Relaxed structures from a DFT study of MeOH adsorbed on α-cristobalite SiO2(101) with 4.9 single silanols per nm²

They can include metastable forms and reference structures, such as a clean host or a free molecule. Learned potentials proposed many of the starting structures, and made any amorphous part.

A slab (CH20O65Si32), relaxed in r2SCAN+rVV10 with the first 40 atoms held:
118
Lattice="12.8567 0 0 -2.0524 12.6918 0 0 0 25" pbc="T T F"
H 7.08 2.814 5
H 3.353 5.987 5
H -0.375 9.16 5
H 8.755 12.333 5
H 1.73 0.184 5.474
H 10.859 3.357 5.474
H 7.132 6.53 5.474
H 3.405 9.703 5.474
O 5.86 1.102 6.332
O 2.133 4.275 6.332
O 11.262 7.448 6.332
O 7.535 10.621 6.332
Si 6.589 2.542 6.355
Si 2.862 5.715 6.355
Si -0.866 8.888 6.355
Si 8.264 12.061 6.355
Si 2.254 0.294 6.843
O 9.267 0.518 6.773
Si 11.383 3.467 6.843
O 5.539 3.691 6.773
Si 7.656 6.64 6.843
O 1.812 6.864 6.773
Si 3.929 9.813 6.843
O 10.941 10.037 6.773
O 0 2.816 6.898
O 9.129 5.989 6.898
O 5.402 9.162 6.898
O 1.675 12.335 6.898
Si 5.232 0.017 7.345
O 2.383 1.84 7.29
Si 1.505 3.19 7.345
O 11.512 5.013 7.29
Si 10.634 6.363 7.345
O 7.785 8.186 7.29
Si 6.907 9.536 7.345
O 4.058 11.358 7.29
O 7.806 2.577 7.414
O 4.078 5.75 7.414
O 0.351 8.923 7.414
O 9.48 12.096 7.414
Si 9.109 1.721 7.848
O 10.408 2.679 7.862
Si 5.378 4.891 7.851
O 6.678 5.849 7.864
Si 1.649 8.065 7.85
O 2.954 9.017 7.866
Si 10.777 11.237 7.852
O -0.774 12.189 7.864
O 5.262 0.626 8.839
O 1.54 3.834 8.822
O 10.672 7.015 8.818
O 6.892 10.171 8.832
O 8.941 1.149 9.345
O 5.194 4.309 9.348
O 1.444 7.481 9.344
O 10.55 10.669 9.347
O 0.132 2.131 10.23
O 9.183 5.361 10.2
Si 4.612 0.392 10.295
Si 0.883 3.565 10.265
Si 9.99 6.764 10.251
O 5.461 8.547 10.315
Si 6.257 9.964 10.3
O 1.742 11.685 10.291
O 3.602 1.618 10.605
O -0.158 4.753 10.603
O 8.981 7.973 10.588
O 5.264 11.175 10.679
Si 9.432 1.392 10.87
Si 5.679 4.518 10.88
Si 1.917 7.671 10.879
Si 11.064 10.845 10.873
O -0.324 10.204 11.031
O 10.896 0.765 11.123
O 7.154 3.916 11.123
O 3.39 7.049 11.107
O 9.567 2.965 11.218
O 5.79 6.091 11.24
Si 8.698 4.316 11.346
O 2.05 9.23 11.278
O -1.654 12.403 11.278
O 5.758 0.416 11.431
Si 12.448 1.107 11.373
O 2.044 3.601 11.392
O 11.144 6.748 11.385
Si 4.926 7.443 11.369
O 7.448 9.962 11.391
Si 1.201 10.607 11.376
Si 3.366 2.738 11.749
Si -0.396 5.88 11.743
Si 8.752 9.081 11.749
O 8.366 0.666 11.826
O 4.632 3.743 11.839
O 0.875 6.879 11.831
O 10.034 10.062 11.847
Si 5.075 12.322 11.827
O -0.178 1.806 12.829
O 8.919 5.013 12.806
O 5.056 8.046 12.891
O 1.375 11.242 12.858
H 0.725 1.756 13.172
O 3.019 2.019 13.169
H 9.819 4.961 13.156
O -0.742 5.157 13.162
H 5.957 8.236 13.191
O 8.392 8.335 13.152
H -0.404 4.264 13.293
H 8.707 7.431 13.263
O 5.012 11.73 13.316
H 3.449 1.177 13.354
H 1.937 10.706 13.45
H 4.326 11.088 13.581
H 3.799 9.078 13.69
O 3.316 9.779 14.17
C 3.518 9.583 15.575
H 4.58 9.634 15.826
H 3.109 8.623 15.893
H 2.992 10.384 16.091

A slab (CH20O65Si32), relaxed in r2SCAN+rVV10 with the first 40 atoms held:
118
Lattice="12.8567 0 0 -2.0524 12.6918 0 0 0 25" pbc="T T F"
H 7.08 2.814 5
H 3.353 5.987 5
H -0.375 9.16 5
H 8.755 12.333 5
H 1.73 0.184 5.474
H 10.859 3.357 5.474
H 7.132 6.53 5.474
H 3.405 9.703 5.474
O 5.86 1.102 6.332
O 2.133 4.275 6.332
O 11.262 7.448 6.332
O 7.535 10.621 6.332
Si 6.589 2.542 6.355
Si 2.862 5.715 6.355
Si -0.866 8.888 6.355
Si 8.264 12.061 6.355
Si 2.254 0.294 6.843
O 9.267 0.518 6.773
Si 11.383 3.467 6.843
O 5.539 3.691 6.773
Si 7.656 6.64 6.843
O 1.812 6.864 6.773
Si 3.929 9.813 6.843
O 10.941 10.037 6.773
O 0 2.816 6.898
O 9.129 5.989 6.898
O 5.402 9.162 6.898
O 1.675 12.335 6.898
Si 5.232 0.017 7.345
O 2.383 1.84 7.29
Si 1.505 3.19 7.345
O 11.512 5.013 7.29
Si 10.634 6.363 7.345
O 7.785 8.186 7.29
Si 6.907 9.536 7.345
O 4.058 11.358 7.29
O 7.806 2.577 7.414
O 4.078 5.75 7.414
O 0.351 8.923 7.414
O 9.48 12.096 7.414
Si 1.644 8.062 7.848
Si 9.107 1.721 7.853
O 10.408 2.676 7.863
Si 5.377 4.892 7.856
O 6.679 5.848 7.863
O 2.954 9.011 7.867
Si 10.783 11.239 7.85
O -0.774 12.196 7.863
O 5.268 0.656 8.825
O 1.542 3.84 8.818
O 10.659 7.015 8.82
O 6.907 10.132 8.848
O 1.371 7.481 9.327
O 8.933 1.157 9.358
O 5.194 4.317 9.355
O 10.614 10.668 9.353
O 0.098 2.155 10.21
O 9.204 5.349 10.222
O 1.828 11.639 10.241
Si 4.619 0.388 10.273
Si 0.876 3.575 10.256
Si 10.005 6.755 10.264
Si 6.285 9.934 10.323
O 5.497 8.529 10.415
O 3.569 1.57 10.611
O -0.156 4.765 10.6
O 8.993 7.961 10.631
O 5.303 11.168 10.657
Si 1.926 7.637 10.838
Si 9.422 1.381 10.888
Si 5.665 4.517 10.894
O 3.387 6.966 10.912
Si -1.729 10.885 10.875
O 10.892 0.762 11.132
O 7.147 3.919 11.126
O -0.262 10.269 11.115
O 2.09 9.194 11.24
O 9.542 2.949 11.261
O 5.762 6.073 11.303
O -1.63 12.449 11.258
O 5.773 0.436 11.403
Si 12.441 1.131 11.363
O 2.035 3.583 11.383
Si 8.687 4.314 11.365
O 11.167 6.762 11.386
Si 4.858 7.413 11.414
O 7.49 9.974 11.412
Si 1.297 10.592 11.367
Si 3.35 2.71 11.743
Si -0.378 5.886 11.748
Si 8.818 9.115 11.747
O 4.63 3.692 11.829
O 0.902 6.869 11.833
O 10.084 10.104 11.834
Si 5.058 12.303 11.794
O 8.375 0.619 11.852
O -0.183 1.831 12.819
O 8.901 5.025 12.821
O 1.532 11.254 12.838
O 4.735 7.933 12.926
H 0.726 1.792 13.151
O 2.983 2.005 13.167
H 9.806 4.996 13.161
O -0.739 5.161 13.162
O 8.575 8.438 13.221
H 2.436 11.204 13.178
O 4.735 11.639 13.234
H -0.397 4.27 13.298
H 8.612 7.475 13.268
H 5.337 8.579 13.346
H 3.393 1.154 13.355
H 5.384 11.018 13.617
H 7.19 9.296 14.008
O 6.32 9.641 14.29
C 6.118 9.319 15.672
H 6.154 8.239 15.826
H 5.13 9.683 15.944
H 6.868 9.809 16.294

A slab (CH20O65Si32), relaxed in r2SCAN+rVV10 with the first 40 atoms held:
118
Lattice="12.8567 0 0 -2.0524 12.6918 0 0 0 25" pbc="T T F"
H 7.08 2.814 5
H 3.353 5.987 5
H -0.375 9.16 5
H 8.755 12.333 5
H 1.73 0.184 5.474
H 10.859 3.357 5.474
H 7.132 6.53 5.474
H 3.405 9.703 5.474
O 5.86 1.102 6.332
O 2.133 4.275 6.332
O 11.262 7.448 6.332
O 7.535 10.621 6.332
Si 6.589 2.542 6.355
Si 2.862 5.715 6.355
Si -0.866 8.888 6.355
Si 8.264 12.061 6.355
Si 2.254 0.294 6.843
O 9.267 0.518 6.773
Si 11.383 3.467 6.843
O 5.539 3.691 6.773
Si 7.656 6.64 6.843
O 1.812 6.864 6.773
Si 3.929 9.813 6.843
O 10.941 10.037 6.773
O 0 2.816 6.898
O 9.129 5.989 6.898
O 5.402 9.162 6.898
O 1.675 12.335 6.898
Si 5.232 0.017 7.345
O 2.383 1.84 7.29
Si 1.505 3.19 7.345
O 11.512 5.013 7.29
Si 10.634 6.363 7.345
O 7.785 8.186 7.29
Si 6.907 9.536 7.345
O 4.058 11.358 7.29
O 7.806 2.577 7.414
O 4.078 5.75 7.414
O 0.351 8.923 7.414
O 9.48 12.096 7.414
Si 9.102 1.718 7.849
O 10.409 2.668 7.867
Si 5.381 4.893 7.853
O 6.68 5.851 7.863
Si 1.651 8.065 7.855
O 2.953 9.021 7.862
Si 10.779 11.237 7.852
O -0.776 12.194 7.864
O 5.253 0.662 8.823
O 1.502 3.81 8.836
O 10.658 7.016 8.816
O 6.939 10.181 8.821
O 8.87 1.135 9.336
O 10.584 10.662 9.35
O 5.218 4.322 9.356
O 1.471 7.502 9.36
O 9.257 5.316 10.235
O 5.474 8.515 10.222
O 1.741 11.694 10.231
Si 4.589 0.413 10.266
O 0.083 2.192 10.347
Si 0.873 3.609 10.308
Si 10.002 6.754 10.26
Si 6.263 9.928 10.257
O 3.577 1.621 10.618
O -0.125 4.827 10.648
O 8.954 7.94 10.592
O 5.243 11.133 10.59
Si 9.376 1.321 10.861
Si 5.706 4.543 10.887
Si 1.944 7.718 10.896
Si 11.056 10.857 10.886
O 10.842 0.669 11.033
O 7.179 3.945 11.149
O 3.416 7.105 11.148
O -0.322 10.259 11.12
O 9.528 2.879 11.25
O 5.802 6.11 11.261
O 2.066 9.287 11.268
O -1.698 12.418 11.289
O 5.751 0.422 11.39
Si 12.36 1.096 11.382
O 2.075 3.634 11.392
Si 8.738 4.282 11.38
O 11.163 6.814 11.377
Si 4.964 7.483 11.37
O 7.418 9.938 11.39
Si 1.218 10.655 11.368
Si 8.735 9.064 11.739
Si 5.013 12.244 11.747
O 8.34 0.546 11.836
Si 3.389 2.761 11.753
O 4.657 3.759 11.834
Si -0.383 5.955 11.795
O 10.011 10.056 11.829
O 0.9 6.948 11.858
O 9.004 4.953 12.839
O 5.197 8.181 12.829
O 1.409 11.361 12.828
O 12.519 1.776 12.851
H 9.924 4.94 13.148
O 3.14 2.082 13.21
O -0.764 5.299 13.213
H 6.103 8.135 13.165
O 8.381 8.349 13.159
H 2.309 11.352 13.181
O 4.673 11.508 13.158
H 3.135 1.12 13.254
H 8.79 7.496 13.344
H 4.99 10.605 13.274
H 12.161 1.321 13.616
H -0.102 4.714 13.676
H 2.581 5.184 13.68
H 1.404 3.138 13.926
O 1.098 3.906 14.429
C 2.215 4.778 14.629
H 3.027 4.255 15.136
H 1.867 5.6 15.251

A slab (CH20O65Si32), relaxed in r2SCAN+rVV10 with the first 40 atoms held:
118
Lattice="12.8567 0 0 -2.0524 12.6918 0 0 0 25" pbc="T T F"
H 7.08 2.814 5
H 3.353 5.987 5
H -0.375 9.16 5
H 8.755 12.333 5
H 1.73 0.184 5.474
H 10.859 3.357 5.474
H 7.132 6.53 5.474
H 3.405 9.703 5.474
O 5.86 1.102 6.332
O 2.133 4.275 6.332
O 11.262 7.448 6.332
O 7.535 10.621 6.332
Si 6.589 2.542 6.355
Si 2.862 5.715 6.355
Si -0.866 8.888 6.355
Si 8.264 12.061 6.355
Si 2.254 0.294 6.843
O 9.267 0.518 6.773
Si 11.383 3.467 6.843
O 5.539 3.691 6.773
Si 7.656 6.64 6.843
O 1.812 6.864 6.773
Si 3.929 9.813 6.843
O 10.941 10.037 6.773
O 0 2.816 6.898
O 9.129 5.989 6.898
O 5.402 9.162 6.898
O 1.675 12.335 6.898
Si 5.232 0.017 7.345
O 2.383 1.84 7.29
Si 1.505 3.19 7.345
O 11.512 5.013 7.29
Si 10.634 6.363 7.345
O 7.785 8.186 7.29
Si 6.907 9.536 7.345
O 4.058 11.358 7.29
O 7.806 2.577 7.414
O 4.078 5.75 7.414
O 0.351 8.923 7.414
O 9.48 12.096 7.414
Si 9.106 1.72 7.855
O 10.408 2.674 7.864
Si 5.377 4.892 7.854
O 6.68 5.847 7.863
Si 1.648 8.064 7.852
O 2.953 9.017 7.864
Si 10.782 11.238 7.852
O -0.775 12.196 7.863
O 5.246 0.673 8.813
O 1.527 3.833 8.823
O 10.672 7.007 8.819
O 6.906 10.156 8.841
O 1.428 7.487 9.344
O 8.924 1.159 9.362
O 5.184 4.32 9.353
O 10.607 10.667 9.353
O 0.05 2.186 10.237
O 9.178 5.357 10.213
Si 9.979 6.766 10.247
O 1.758 11.687 10.234
Si 4.572 0.425 10.25
Si 0.845 3.598 10.259
O 5.448 8.537 10.316
Si 6.257 9.938 10.304
O 3.538 1.622 10.58
O -0.17 4.809 10.586
O 8.97 7.987 10.553
O 5.275 11.17 10.661
Si 9.384 1.386 10.9
Si 5.642 4.537 10.893
Si 1.913 7.689 10.877
Si 11.074 10.891 10.89
O 7.119 3.936 11.143
O 3.371 7.042 11.088
O 10.852 0.774 11.174
O 2.049 9.255 11.245
O -0.311 10.295 11.163
O 9.501 2.955 11.268
O 5.749 6.099 11.275
O -1.68 12.46 11.256
O 5.741 0.478 11.361
Si 12.405 1.148 11.382
O 1.998 3.61 11.395
Si 8.662 4.33 11.365
O 11.122 6.777 11.389
Si 4.895 7.467 11.41
O 7.428 9.917 11.428
Si 1.247 10.648 11.379
Si 3.32 2.74 11.735
Si -0.409 5.921 11.742
Si 8.776 9.07 11.743
O 4.593 3.731 11.829
O 0.854 6.924 11.836
O 10.009 10.115 11.828
Si 4.998 12.317 11.779
O 8.335 0.613 11.858
O -0.205 1.828 12.845
O 8.886 5.049 12.815
O 1.51 11.33 12.835
O 4.981 8.079 12.903
O 2.969 2.005 13.147
H 9.794 5.031 13.149
H 2.43 11.313 13.141
H 0.712 1.803 13.157
O -0.76 5.183 13.152
H 8.622 7.34 13.15
O 8.603 8.305 13.163
H 5.74 8.608 13.184
O 4.585 11.69 13.209
H 3.355 1.136 13.302
H -0.396 4.303 13.295
H 5.181 11.071 13.684
H 7.716 11.392 13.675
O 6.344 10.097 14.441
C 7.543 10.874 14.617
H 8.39 10.223 14.832
H 6.128 9.662 15.271
H 7.411 11.613 15.41
